Relaxed structures from a DFT study of these cases:
- a single Ru adatom on hydroxylated α-Al2O3(0001), with 15.3 bridging OH per nm²
- a 2-atom Ru cluster on hydroxylated α-Al2O3(0001), with 15.3 bridging OH per nm²
- a 3-atom Ru cluster on hydroxylated α-Al2O3(0001), with 15.3 bridging OH per nm²
- a 4-atom Ru cluster on hydroxylated α-Al2O3(0001), with 15.3 bridging OH per nm²
- a 5-atom Ru cluster on hydroxylated α-Al2O3(0001), with 15.3 bridging OH per nm²
- a 6-atom Ru cluster on hydroxylated α-Al2O3(0001), with 15.3 bridging OH per nm²

They can include metastable forms and reference structures, such as a clean host or a free molecule. Learned potentials proposed many of the starting structures, and made any amorphous part.

A slab (Al49H21O84Ru2, net moment 4 μB), relaxed in r2SCAN+rVV10 with the first 35 atoms held:
156
Lattice="12.5758 0 0 -6.2879 10.891 0 0 0 26" pbc="T T F"
Al 0.001 0 2
Al 8.085 1.556 2
Al 3.594 3.112 2
Al -0.897 4.668 2
Al 7.187 6.224 2
Al 2.696 7.78 2
Al -1.796 9.336 2
O 11.002 0.59 2.137
O 1.299 1.069 2.137
O 3.871 1.453 2.137
O 6.511 2.146 2.137
O 9.383 2.625 2.137
O -0.621 3.009 2.137
O 2.019 3.702 2.137
O 4.892 4.181 2.137
O 7.464 4.565 2.137
O -2.472 5.258 2.137
O 0.401 5.737 2.137
O 2.972 6.121 2.137
O 5.612 6.814 2.137
O -4.091 7.293 2.137
O -1.519 7.677 2.137
O 1.121 8.369 2.137
O 3.994 8.848 2.137
O 6.565 9.233 2.137
O -3.37 9.925 2.137
O -0.498 10.404 2.137
O 2.074 10.788 2.137
Al 5.39 1.038 3.002
Al 0.899 2.594 3.002
Al 8.984 4.149 3.002
Al 4.492 5.705 3.002
Al 0.001 7.261 3.002
Al -4.49 8.817 3.002
Al 3.594 10.373 3.002
Al 2.694 0.519 3.279
Al 10.779 2.075 3.281
Al 6.29 3.63 3.28
Al 1.797 5.185 3.279
Al -2.695 6.742 3.28
Al 5.393 8.299 3.279
Al 0.898 9.856 3.278
O 4.274 0.067 4.276
O 6.789 0.559 4.277
O 9.596 0.93 4.28
O -0.216 1.623 4.28
O 2.296 2.117 4.277
O 5.106 2.489 4.277
O 7.87 3.176 4.28
O 10.382 3.669 4.28
O 0.614 4.047 4.281
O 3.377 4.734 4.282
O 5.891 5.227 4.277
O 8.702 5.599 4.278
O -1.111 6.289 4.283
O 1.399 6.785 4.281
O 4.208 7.154 4.278
O 6.971 7.844 4.279
O -3.092 8.338 4.275
O -0.28 8.711 4.282
O 2.476 9.4 4.28
O 4.991 9.894 4.278
O -4.776 10.268 4.276
Al 2.698 7.781 5.133
Al -1.799 9.336 5.146
Al 0.003 -0.001 5.154
Al 8.084 1.555 5.157
Al 3.594 3.109 5.152
Al -0.899 4.665 5.156
Al 7.192 6.221 5.154
Al 5.385 1.043 5.608
Al 0.893 2.591 5.612
Al 8.982 4.145 5.617
Al 4.499 5.701 5.608
Al -0.006 7.265 5.614
Al -4.495 8.815 5.611
Al 3.595 10.378 5.611
O 8.358 0.107 6.465
O 11.189 0.481 6.465
O 1.113 0.964 6.464
O 3.864 1.678 6.459
O 6.698 2.03 6.463
O 9.199 2.512 6.47
O -0.618 3.239 6.471
O 2.201 3.588 6.468
O 4.705 4.073 6.465
O 7.462 4.787 6.462
O -2.283 5.146 6.469
O 0.222 5.644 6.476
O 2.965 6.338 6.461
O 5.798 6.701 6.464
O 8.3 7.185 6.463
O -1.523 7.9 6.463
O 1.305 8.254 6.494
O 3.81 8.738 6.459
O 6.564 9.458 6.46
O -3.19 9.814 6.459
O -0.693 10.299 6.45
Al 2.694 0.518 7.391
Al 10.783 2.073 7.406
Al 6.294 3.624 7.392
Al 1.795 5.172 7.371
Al -2.697 6.739 7.397
Al 5.412 8.301 7.395
Al 0.872 9.868 7.373
Al 12.556 0.022 7.727
Al 8.065 1.569 7.738
Al 3.574 3.126 7.725
Al -0.92 4.691 7.733
Al 7.166 6.24 7.726
Al 2.717 7.772 7.678
Al -1.832 9.351 7.711
O 6.94 0.43 8.593
H 4.821 0.597 8.644
O 9.609 1.086 8.562
O -0.418 1.542 8.629
O 2.441 2.005 8.606
O 5.114 2.653 8.563
O 7.658 3.094 8.626
O -2.045 3.556 8.608
O 0.633 4.257 8.581
O 3.18 4.669 8.613
O 6.03 5.111 8.6
H 3.963 5.248 8.622
O 8.704 5.763 8.567
O -1.331 6.208 8.633
O 4.24 7.326 8.556
O 6.772 7.766 8.621
O -2.95 8.224 8.604
O -0.287 8.901 8.584
O 2.317 9.315 8.614
O 5.127 9.785 8.592
O -4.768 10.436 8.564
O -2.221 10.875 8.614
H 0.34 2.149 8.666
H 8.411 3.707 8.662
O 1.632 6.715 8.73
H -0.602 6.844 8.705
H 7.528 8.377 8.657
H 3.06 9.955 8.665
H 2.807 1.729 9.45
H 6.387 4.84 9.449
H 2.175 6.233 9.372
H 7.208 0.193 9.497
H 9.748 1.224 9.501
H 5.303 2.847 9.481
H -1.705 3.276 9.461
H 0.764 4.541 9.486
H 8.877 6 9.478
H 4.381 7.55 9.478
H -2.581 7.971 9.454
H -0.251 9.284 9.477
H 5.429 9.539 9.469
H -4.598 10.658 9.479
Ru 1.726 8.572 10.513
Ru 1.685 10.069 12.033

A slab (Al49H21O84Ru2, net moment 4 μB), relaxed in PBEsol with the first 35 atoms held:
156
Lattice="12.5758 0 0 -6.2879 10.891 0 0 0 26" pbc="T T F"
Al 0.001 0 2
Al 8.085 1.556 2
Al 3.594 3.112 2
Al -0.897 4.668 2
Al 7.187 6.224 2
Al 2.696 7.78 2
Al -1.796 9.336 2
O 11.002 0.59 2.137
O 1.299 1.069 2.137
O 3.871 1.453 2.137
O 6.511 2.146 2.137
O 9.383 2.625 2.137
O -0.621 3.009 2.137
O 2.019 3.702 2.137
O 4.892 4.181 2.137
O 7.464 4.565 2.137
O -2.472 5.258 2.137
O 0.401 5.737 2.137
O 2.972 6.121 2.137
O 5.612 6.814 2.137
O -4.091 7.293 2.137
O -1.519 7.677 2.137
O 1.121 8.369 2.137
O 3.994 8.848 2.137
O 6.565 9.233 2.137
O -3.37 9.925 2.137
O -0.498 10.404 2.137
O 2.074 10.788 2.137
Al 5.39 1.038 3.002
Al 0.899 2.594 3.002
Al 8.984 4.149 3.002
Al 4.492 5.705 3.002
Al 0.001 7.261 3.002
Al -4.49 8.817 3.002
Al 3.594 10.373 3.002
Al 2.695 0.519 3.294
Al 10.78 2.072 3.292
Al 6.287 3.63 3.293
Al 1.8 5.188 3.291
Al -2.695 6.745 3.29
Al 5.391 8.299 3.294
Al 0.899 9.855 3.294
O 4.273 0.066 4.29
O 6.786 0.555 4.289
O 9.598 0.937 4.292
O -0.218 1.623 4.292
O 2.294 2.113 4.286
O 5.108 2.487 4.288
O 7.867 3.179 4.292
O 10.378 3.67 4.286
O 0.617 4.044 4.283
O 3.376 4.736 4.288
O 5.89 5.222 4.288
O 8.701 5.599 4.292
O -1.113 6.293 4.285
O 1.402 6.784 4.286
O 4.214 7.156 4.288
O 6.97 7.846 4.291
O -3.093 8.334 4.291
O -0.281 8.712 4.289
O 2.479 9.405 4.291
O 4.991 9.895 4.288
O -4.772 10.267 4.289
Al -0.895 4.668 5.139
Al 8.081 1.553 5.168
Al 3.593 3.11 5.166
Al 7.18 6.221 5.168
Al 2.704 7.781 5.168
Al -1.796 9.336 5.17
Al -6.286 10.888 5.17
Al 5.38 1.034 5.629
Al 0.899 2.59 5.623
Al 8.976 4.153 5.617
Al 4.491 5.706 5.626
Al 0.013 7.27 5.615
Al -4.498 8.819 5.626
Al 3.591 10.373 5.628
O 8.364 0.13 6.489
O 11.179 0.482 6.493
O 1.107 0.962 6.486
O 3.858 1.673 6.478
O 6.692 2.031 6.486
O 9.189 2.537 6.499
O -0.631 3.232 6.471
O 2.2 3.594 6.481
O 4.698 4.071 6.477
O 7.461 4.777 6.496
O -2.268 5.159 6.476
O 0.234 5.634 6.469
O 2.977 6.352 6.481
O 5.805 6.696 6.486
O 8.298 7.172 6.48
O -1.512 7.896 6.48
O 1.312 8.265 6.484
O 3.815 8.744 6.486
O 6.563 9.459 6.484
O -3.187 9.805 6.489
O -0.687 10.294 6.49
Al 2.691 0.512 7.419
Al 10.769 2.072 7.411
Al 6.255 3.616 7.411
Al 1.83 5.194 7.427
Al -2.693 6.753 7.365
Al 5.404 8.293 7.42
Al 0.901 9.854 7.417
Al -0.838 4.681 7.695
Al 12.545 0.037 7.762
Al 8.051 1.578 7.758
Al 3.548 3.128 7.755
Al 7.183 6.226 7.761
Al 2.684 7.808 7.756
Al -1.824 9.348 7.767
H 9.715 4.228 8.524
O 6.924 0.431 8.64
O 9.597 1.149 8.625
O -0.447 1.587 8.646
O 2.417 1.992 8.633
O 5.081 2.622 8.585
O -2.056 3.642 8.638
O 0.655 4.191 8.575
O 3.189 4.669 8.648
O 6.023 5.112 8.628
O 8.77 5.663 8.592
O -1.23 6.252 8.641
O 1.524 6.68 8.614
H -0.451 6.876 8.588
O 4.225 7.312 8.598
O -2.979 8.185 8.599
O -0.274 8.854 8.597
O 5.135 9.778 8.643
O -4.779 10.425 8.605
H 4.819 0.612 8.682
H 0.314 2.217 8.683
O 7.561 3.059 8.698
H 3.958 5.287 8.661
O 6.788 7.755 8.655
H 7.552 8.382 8.671
O 2.279 9.333 8.661
H 3.048 9.95 8.693
O -2.229 10.872 8.666
H 8.168 3.801 8.874
H 7.344 0.138 9.466
H 9.752 1.515 9.512
H 2.812 1.718 9.477
H 5.298 2.849 9.499
H 0.635 4.426 9.529
H 6.315 4.871 9.521
H 9.095 5.888 9.524
H 1.811 6.394 9.498
H 4.385 7.574 9.515
H -2.751 7.864 9.499
H -0.104 9.106 9.515
H 5.542 9.491 9.477
H -4.601 10.699 9.515
Ru -1.594 3.839 10.739
Ru -1.53 5.955 10.784

A slab (Al49H21O84Ru2, net moment 4 μB), relaxed in rev-vdW-DF2 with the first 35 atoms held:
156
Lattice="12.5758 0 0 -6.2879 10.891 0 0 0 26" pbc="T T F"
Al 0.001 0 2
Al 8.085 1.556 2
Al 3.594 3.112 2
Al -0.897 4.668 2
Al 7.187 6.224 2
Al 2.696 7.78 2
Al -1.796 9.336 2
O 11.002 0.59 2.137
O 1.299 1.069 2.137
O 3.871 1.453 2.137
O 6.511 2.146 2.137
O 9.383 2.625 2.137
O -0.621 3.009 2.137
O 2.019 3.702 2.137
O 4.892 4.181 2.137
O 7.464 4.565 2.137
O -2.472 5.258 2.137
O 0.401 5.737 2.137
O 2.972 6.121 2.137
O 5.612 6.814 2.137
O -4.091 7.293 2.137
O -1.519 7.677 2.137
O 1.121 8.369 2.137
O 3.994 8.848 2.137
O 6.565 9.233 2.137
O -3.37 9.925 2.137
O -0.498 10.404 2.137
O 2.074 10.788 2.137
Al 5.39 1.038 3.002
Al 0.899 2.594 3.002
Al 8.984 4.149 3.002
Al 4.492 5.705 3.002
Al 0.001 7.261 3.002
Al -4.49 8.817 3.002
Al 3.594 10.373 3.002
Al 2.695 0.519 3.302
Al 10.78 2.073 3.3
Al 6.287 3.63 3.301
Al 1.8 5.188 3.299
Al -2.695 6.745 3.299
Al 5.391 8.299 3.302
Al 0.899 9.855 3.302
O 4.273 0.065 4.3
O 6.788 0.555 4.299
O 9.598 0.939 4.302
O -0.219 1.622 4.301
O 2.296 2.113 4.296
O 5.108 2.488 4.298
O 7.867 3.178 4.303
O 10.38 3.67 4.296
O 0.617 4.046 4.293
O 3.376 4.735 4.298
O 5.893 5.223 4.298
O 8.7 5.6 4.303
O -1.115 6.292 4.295
O 1.403 6.784 4.296
O 4.213 7.158 4.298
O 6.97 7.846 4.301
O -3.091 8.334 4.3
O -0.281 8.713 4.299
O 2.479 9.404 4.301
O 4.993 9.895 4.298
O -4.773 10.268 4.299
Al 8.081 1.553 5.183
Al 3.594 3.11 5.18
Al -0.895 4.668 5.155
Al 7.181 6.222 5.182
Al 2.704 7.781 5.183
Al -1.795 9.336 5.183
Al -6.286 10.889 5.184
Al 5.382 1.035 5.646
Al 0.9 2.59 5.639
Al 8.976 4.153 5.634
Al 4.492 5.706 5.642
Al 0.012 7.27 5.631
Al -4.497 8.819 5.642
Al 3.591 10.373 5.645
O 8.364 0.127 6.51
O 11.179 0.483 6.512
O 1.11 0.962 6.506
O 3.858 1.671 6.5
O 6.692 2.034 6.509
O 9.193 2.538 6.521
O -0.629 3.231 6.494
O 2.201 3.595 6.499
O 4.702 4.071 6.499
O 7.461 4.776 6.519
O -2.272 5.159 6.5
O 0.234 5.635 6.49
O 2.977 6.349 6.501
O 5.803 6.699 6.505
O 8.301 7.174 6.502
O -1.513 7.894 6.501
O 1.311 8.265 6.504
O 3.817 8.744 6.507
O 6.562 9.456 6.506
O -3.187 9.808 6.508
O -0.684 10.294 6.509
Al 2.692 0.512 7.446
Al 10.773 2.072 7.436
Al 6.258 3.617 7.44
Al 1.829 5.193 7.45
Al -2.692 6.753 7.398
Al 5.403 8.293 7.447
Al 0.902 9.852 7.445
Al -0.84 4.683 7.723
Al 12.548 0.035 7.787
Al 8.055 1.575 7.785
Al 3.549 3.127 7.78
Al 7.18 6.228 7.785
Al 2.684 7.807 7.783
Al -1.821 9.351 7.791
O 5.081 2.626 8.617
O 0.656 4.194 8.6
H 9.718 4.197 8.565
O 8.759 5.679 8.626
O 1.527 6.68 8.645
H -0.467 6.868 8.633
O 4.225 7.313 8.628
O -2.974 8.195 8.631
O -0.275 8.855 8.628
O -4.777 10.425 8.635
O 6.919 0.435 8.665
H 4.818 0.609 8.726
O 9.6 1.143 8.651
O -0.441 1.582 8.676
O 2.411 1.998 8.659
H 0.321 2.205 8.721
O 7.566 3.052 8.732
O -2.047 3.635 8.674
O 3.188 4.665 8.679
O 6.022 5.115 8.657
H 3.954 5.282 8.704
O -1.239 6.241 8.678
O 6.787 7.754 8.687
H 7.545 8.382 8.716
O 2.28 9.33 8.691
O 5.129 9.784 8.669
H 3.044 9.948 8.735
O -2.227 10.871 8.695
H 8.169 3.777 8.958
H 7.293 0.169 9.52
H 2.762 1.751 9.529
H 5.286 2.836 9.538
H 1.795 6.417 9.54
H -2.748 7.916 9.541
H 5.493 9.524 9.53
H 9.755 1.471 9.552
H 0.68 4.411 9.553
H 6.281 4.899 9.566
H 9.022 5.91 9.561
H 4.383 7.55 9.553
H -0.105 9.084 9.552
H -4.601 10.671 9.553
Ru -1.59 3.801 10.824
Ru -1.528 5.932 10.905

A slab (Al49H21O84Ru2, net moment 4 μB), relaxed in PBEsol with the first 35 atoms held:
156
Lattice="12.5758 0 0 -6.2879 10.891 0 0 0 26" pbc="T T F"
Al 0.001 0 2
Al 8.085 1.556 2
Al 3.594 3.112 2
Al -0.897 4.668 2
Al 7.187 6.224 2
Al 2.696 7.78 2
Al -1.796 9.336 2
O 11.002 0.59 2.137
O 1.299 1.069 2.137
O 3.871 1.453 2.137
O 6.511 2.146 2.137
O 9.383 2.625 2.137
O -0.621 3.009 2.137
O 2.019 3.702 2.137
O 4.892 4.181 2.137
O 7.464 4.565 2.137
O -2.472 5.258 2.137
O 0.401 5.737 2.137
O 2.972 6.121 2.137
O 5.612 6.814 2.137
O -4.091 7.293 2.137
O -1.519 7.677 2.137
O 1.121 8.369 2.137
O 3.994 8.848 2.137
O 6.565 9.233 2.137
O -3.37 9.925 2.137
O -0.498 10.404 2.137
O 2.074 10.788 2.137
Al 5.39 1.038 3.002
Al 0.899 2.594 3.002
Al 8.984 4.149 3.002
Al 4.492 5.705 3.002
Al 0.001 7.261 3.002
Al -4.49 8.817 3.002
Al 3.594 10.373 3.002
Al 2.696 0.518 3.293
Al 10.779 2.075 3.291
Al 6.287 3.629 3.293
Al 1.798 5.188 3.293
Al -2.693 6.744 3.293
Al 5.39 8.298 3.293
Al 0.898 9.854 3.294
O 4.271 0.065 4.292
O 6.784 0.556 4.286
O 9.599 0.938 4.291
O -0.217 1.625 4.286
O 2.294 2.112 4.284
O 5.106 2.486 4.289
O 7.866 3.18 4.291
O 10.379 3.671 4.289
O 0.616 4.044 4.284
O 3.377 4.737 4.286
O 5.891 5.223 4.288
O 8.701 5.6 4.294
O -1.117 6.291 4.292
O 1.4 6.784 4.288
O 4.213 7.157 4.287
O 6.973 7.844 4.293
O -3.094 8.333 4.292
O -0.281 8.712 4.288
O 2.48 9.405 4.291
O 4.992 9.893 4.285
O -4.771 10.264 4.287
Al 8.076 1.551 5.165
Al 3.591 3.111 5.164
Al -0.895 4.669 5.162
Al 7.183 6.22 5.166
Al 2.702 7.782 5.169
Al -1.794 9.333 5.17
Al -6.284 10.889 5.151
Al 5.375 1.035 5.63
Al 0.903 2.593 5.615
Al 8.976 4.157 5.618
Al 4.49 5.707 5.622
Al 0.008 7.267 5.625
Al -4.492 8.808 5.63
Al 3.59 10.373 5.627
O 8.361 0.133 6.48
O 11.193 0.488 6.475
O 1.109 0.953 6.476
O 3.852 1.673 6.486
O 6.691 2.03 6.485
O 9.188 2.54 6.492
O -0.626 3.234 6.474
O 2.205 3.6 6.467
O 4.697 4.07 6.474
O 7.459 4.779 6.494
O -2.286 5.136 6.504
O 0.226 5.63 6.476
O 2.98 6.356 6.479
O 5.801 6.699 6.485
O 8.31 7.169 6.498
O -1.515 7.902 6.48
O 1.31 8.266 6.486
O 3.815 8.747 6.489
O 6.557 9.443 6.48
O -3.194 9.803 6.497
O -0.686 10.298 6.487
Al 2.691 0.503 7.44
Al 10.765 2.087 7.366
Al 6.251 3.611 7.404
Al 1.826 5.203 7.413
Al -2.668 6.739 7.401
Al 5.393 8.285 7.438
Al 0.901 9.863 7.418
Al 3.548 3.127 7.749
Al 7.167 6.23 7.745
Al 6.269 10.872 7.718
Al 8.068 1.59 7.762
Al -0.858 4.694 7.75
Al 2.675 7.814 7.759
Al -1.822 9.357 7.76
H 0.527 2.139 8.47
O 9.638 1.131 8.574
O -0.325 1.613 8.574
O 2.367 2.014 8.594
O 5.082 2.62 8.584
O 0.679 4.211 8.555
O 3.191 4.667 8.648
O 6.003 5.111 8.616
O 8.716 5.672 8.647
O -1.309 6.211 8.646
O 1.538 6.679 8.628
O 4.217 7.322 8.609
O -2.949 8.188 8.642
O -0.275 8.874 8.603
O 5.118 9.799 8.629
O -4.79 10.429 8.617
O 6.947 0.452 8.652
H 4.801 0.636 8.686
O 7.602 3.103 8.671
O -1.902 3.536 8.743
H 8.189 3.888 8.694
H 3.972 5.27 8.664
H -0.544 6.836 8.686
O 6.778 7.749 8.662
H 7.519 8.4 8.702
O 2.28 9.345 8.656
H 3.052 9.961 8.665
O -2.231 10.881 8.657
H 9.858 4.038 8.941
H 7.377 0.143 9.468
H 9.865 1.326 9.519
H 2.532 1.804 9.529
H 5.27 2.842 9.506
H 0.808 4.252 9.516
H 6.317 4.842 9.493
H 8.822 6.091 9.517
H 1.908 6.357 9.466
H 4.385 7.607 9.518
H -2.513 7.909 9.464
H -0.11 9.159 9.513
H 5.438 9.652 9.537
H -4.751 10.716 9.552
Ru -0.85 2.22 10.489
Ru 0.037 1.053 12.005

A slab (Al49H21O84Ru2, net moment 4 μB), relaxed in rev-vdW-DF2 with the first 35 atoms held:
156
Lattice="12.5758 0 0 -6.2879 10.891 0 0 0 26" pbc="T T F"
Al 0.001 0 2
Al 8.085 1.556 2
Al 3.594 3.112 2
Al -0.897 4.668 2
Al 7.187 6.224 2
Al 2.696 7.78 2
Al -1.796 9.336 2
O 11.002 0.59 2.137
O 1.299 1.069 2.137
O 3.871 1.453 2.137
O 6.511 2.146 2.137
O 9.383 2.625 2.137
O -0.621 3.009 2.137
O 2.019 3.702 2.137
O 4.892 4.181 2.137
O 7.464 4.565 2.137
O -2.472 5.258 2.137
O 0.401 5.737 2.137
O 2.972 6.121 2.137
O 5.612 6.814 2.137
O -4.091 7.293 2.137
O -1.519 7.677 2.137
O 1.121 8.369 2.137
O 3.994 8.848 2.137
O 6.565 9.233 2.137
O -3.37 9.925 2.137
O -0.498 10.404 2.137
O 2.074 10.788 2.137
Al 5.39 1.038 3.002
Al 0.899 2.594 3.002
Al 8.984 4.149 3.002
Al 4.492 5.705 3.002
Al 0.001 7.261 3.002
Al -4.49 8.817 3.002
Al 3.594 10.373 3.002
Al 2.696 0.518 3.301
Al 10.779 2.075 3.299
Al 6.287 3.63 3.301
Al 1.798 5.188 3.301
Al -2.693 6.744 3.301
Al 5.39 8.298 3.301
Al 0.898 9.854 3.301
O 4.271 0.064 4.302
O 6.785 0.556 4.295
O 9.598 0.939 4.301
O -0.218 1.624 4.296
O 2.296 2.112 4.294
O 5.105 2.488 4.298
O 7.865 3.179 4.301
O 10.381 3.671 4.3
O 0.615 4.045 4.295
O 3.376 4.736 4.296
O 5.893 5.223 4.298
O 8.701 5.601 4.304
O -1.118 6.289 4.302
O 1.402 6.783 4.298
O 4.212 7.159 4.298
O 6.971 7.843 4.303
O -3.093 8.333 4.302
O -0.282 8.713 4.298
O 2.479 9.404 4.301
O 4.993 9.894 4.295
O -4.772 10.266 4.297
Al 8.076 1.552 5.179
Al 3.592 3.111 5.179
Al -0.895 4.669 5.178
Al 7.183 6.221 5.181
Al 2.701 7.782 5.184
Al -1.794 9.333 5.184
Al -6.284 10.89 5.167
Al 5.377 1.035 5.646
Al 0.903 2.593 5.631
Al 8.977 4.157 5.636
Al 4.49 5.708 5.639
Al 0.006 7.266 5.641
Al -4.492 8.809 5.646
Al 3.59 10.374 5.643
O 8.36 0.13 6.5
O 11.191 0.489 6.498
O 1.111 0.956 6.498
O 3.854 1.671 6.505
O 6.69 2.033 6.504
O 9.19 2.539 6.513
O -0.624 3.231 6.499
O 2.204 3.599 6.489
O 4.7 4.071 6.495
O 7.459 4.779 6.517
O -2.288 5.137 6.526
O 0.226 5.631 6.497
O 2.979 6.353 6.501
O 5.8 6.701 6.506
O 8.311 7.172 6.519
O -1.516 7.899 6.502
O 1.308 8.266 6.507
O 3.816 8.748 6.509
O 6.557 9.443 6.5
O -3.193 9.806 6.515
O -0.684 10.298 6.507
Al 10.764 2.087 7.398
Al 6.253 3.613 7.431
Al 1.824 5.201 7.438
Al -2.669 6.739 7.431
Al 0.901 9.861 7.445
Al 2.694 0.505 7.463
Al 5.392 8.287 7.462
Al 6.271 10.875 7.746
Al 8.065 1.587 7.784
Al 3.551 3.127 7.776
Al -0.861 4.692 7.778
Al 7.167 6.233 7.771
Al 2.676 7.813 7.785
Al -1.821 9.356 7.785
H 0.502 2.149 8.513
O 9.631 1.128 8.605
O -0.331 1.606 8.617
O 2.378 2.014 8.627
O 5.084 2.626 8.616
O 0.677 4.209 8.589
O 6.003 5.116 8.645
O 4.217 7.324 8.639
O -0.275 8.873 8.632
O -4.785 10.428 8.64
O 6.937 0.456 8.675
H 4.808 0.625 8.729
O 7.604 3.095 8.703
H 8.196 3.871 8.742
O 3.19 4.664 8.678
H 3.965 5.27 8.705
O 8.714 5.684 8.679
O -1.309 6.208 8.678
O 1.535 6.682 8.657
H -0.55 6.834 8.729
O 6.779 7.75 8.692
O -2.955 8.198 8.668
H 7.519 8.397 8.741
O 2.279 9.342 8.686
O 5.12 9.803 8.658
H 3.046 9.959 8.711
O -2.227 10.877 8.689
O -1.903 3.535 8.771
H 9.861 4.026 8.992
H 7.322 0.178 9.522
H 5.266 2.833 9.543
H 0.813 4.289 9.546
H 6.284 4.872 9.54
H 1.879 6.388 9.516
H -2.565 7.949 9.521
H 9.823 1.313 9.553
H 2.55 1.811 9.562
H 8.816 6.085 9.557
H 4.381 7.589 9.555
H -0.109 9.128 9.55
H 5.42 9.653 9.572
H -4.725 10.687 9.58
Ru -0.838 2.186 10.584
Ru 0.05 0.97 12.08

A slab (Al49H21O84Ru3, net moment 8 μB), relaxed in r2SCAN+rVV10 with the first 35 atoms held:
157
Lattice="12.5758 0 0 -6.2879 10.891 0 0 0 26" pbc="T T F"
Al 0.001 0 2
Al 8.085 1.556 2
Al 3.594 3.112 2
Al -0.897 4.668 2
Al 7.187 6.224 2
Al 2.696 7.78 2
Al -1.796 9.336 2
O 11.002 0.59 2.137
O 1.299 1.069 2.137
O 3.871 1.453 2.137
O 6.511 2.146 2.137
O 9.383 2.625 2.137
O -0.621 3.009 2.137
O 2.019 3.702 2.137
O 4.892 4.181 2.137
O 7.464 4.565 2.137
O -2.472 5.258 2.137
O 0.401 5.737 2.137
O 2.972 6.121 2.137
O 5.612 6.814 2.137
O -4.091 7.293 2.137
O -1.519 7.677 2.137
O 1.121 8.369 2.137
O 3.994 8.848 2.137
O 6.565 9.233 2.137
O -3.37 9.925 2.137
O -0.498 10.404 2.137
O 2.074 10.788 2.137
Al 5.39 1.038 3.002
Al 0.899 2.594 3.002
Al 8.984 4.149 3.002
Al 4.492 5.705 3.002
Al 0.001 7.261 3.002
Al -4.49 8.817 3.002
Al 3.594 10.373 3.002
Al 2.695 0.519 3.28
Al 10.78 2.074 3.28
Al 6.29 3.631 3.278
Al 1.796 5.185 3.277
Al -2.694 6.743 3.277
Al 5.393 8.3 3.277
Al 0.898 9.855 3.276
O 4.276 0.067 4.282
O 6.791 0.559 4.28
O 9.595 0.931 4.282
O -0.215 1.619 4.28
O 2.298 2.118 4.283
O 5.107 2.49 4.283
O 7.869 3.173 4.281
O 10.382 3.669 4.276
O 0.615 4.042 4.278
O 3.379 4.728 4.279
O 5.89 5.224 4.275
O 8.697 5.598 4.275
O -1.117 6.289 4.273
O 1.398 6.787 4.273
O 4.207 7.156 4.272
O 6.973 7.843 4.275
O -3.091 8.341 4.276
O -0.286 8.714 4.276
O 2.481 9.403 4.271
O 4.994 9.896 4.277
O -4.775 10.269 4.278
Al -0.901 4.667 5.149
Al 7.19 6.221 5.15
Al 2.695 7.785 5.131
Al 8.085 1.553 5.16
Al 3.597 3.11 5.158
Al -1.797 9.335 5.154
Al -6.284 10.89 5.158
Al 5.386 1.039 5.613
Al 0.895 2.592 5.614
Al 8.979 4.144 5.612
Al 4.495 5.705 5.601
Al -0.004 7.266 5.606
Al -4.491 8.816 5.61
Al 3.595 10.375 5.61
O 0.199 5.621 6.435
O 2.96 6.33 6.434
O 5.807 6.699 6.447
O 8.368 0.102 6.486
O 11.188 0.474 6.471
O 1.114 0.966 6.471
O 3.869 1.682 6.472
O 6.697 2.023 6.477
O 9.198 2.511 6.47
O -0.62 3.228 6.468
O 2.205 3.595 6.487
O 4.699 4.082 6.484
O 7.462 4.781 6.465
O -2.294 5.138 6.466
O 8.304 7.185 6.461
O -1.516 7.902 6.465
O 1.313 8.284 6.452
O 3.806 8.742 6.459
O 6.568 9.457 6.462
O -3.187 9.813 6.47
O -0.688 10.302 6.471
Al 2.693 0.52 7.399
Al 10.785 2.068 7.4
Al 6.297 3.623 7.401
Al 1.768 5.189 7.363
Al -2.694 6.736 7.39
Al 5.407 8.295 7.381
Al 0.884 9.85 7.389
Al 12.552 0.014 7.735
Al 8.074 1.568 7.735
Al 3.573 3.13 7.737
Al -0.924 4.681 7.72
Al 7.17 6.241 7.718
Al 2.692 7.772 7.676
Al -1.824 9.354 7.726
H 3.995 5.283 8.525
O 1.472 6.687 8.459
O 4.243 7.293 8.487
O 6.964 0.417 8.617
O 9.613 1.091 8.578
O -0.421 1.537 8.633
O 2.448 2.012 8.623
O 5.113 2.659 8.579
O 7.661 3.089 8.632
O -2.042 3.551 8.612
O 0.63 4.232 8.575
O 6.032 5.115 8.598
O 8.706 5.763 8.567
O -1.322 6.208 8.613
H -0.572 6.827 8.616
O 6.769 7.761 8.614
O -2.942 8.218 8.611
O -0.275 8.888 8.578
O 5.128 9.767 8.599
O -4.766 10.439 8.57
O -2.222 10.878 8.628
H 4.817 0.603 8.66
H 0.334 2.148 8.672
H 8.409 3.708 8.671
O 3.215 4.706 8.669
H 7.522 8.374 8.658
O 2.318 9.244 8.731
H 3.078 9.863 8.719
H -1.657 3.282 9.45
H 1.546 6.567 9.437
H 4.379 7.381 9.445
H -2.555 7.936 9.444
H 7.319 0.165 9.474
H 9.777 1.347 9.486
H 2.821 1.728 9.461
H 5.289 2.89 9.492
H 0.762 4.526 9.483
H 6.362 4.878 9.468
H 8.861 6.021 9.476
H -0.151 9.15 9.493
H 5.448 9.473 9.457
H -4.605 10.662 9.487
Ru 3.014 5.712 10.841
Ru 2.471 8.118 10.877
Ru 2.69 6.879 12.84
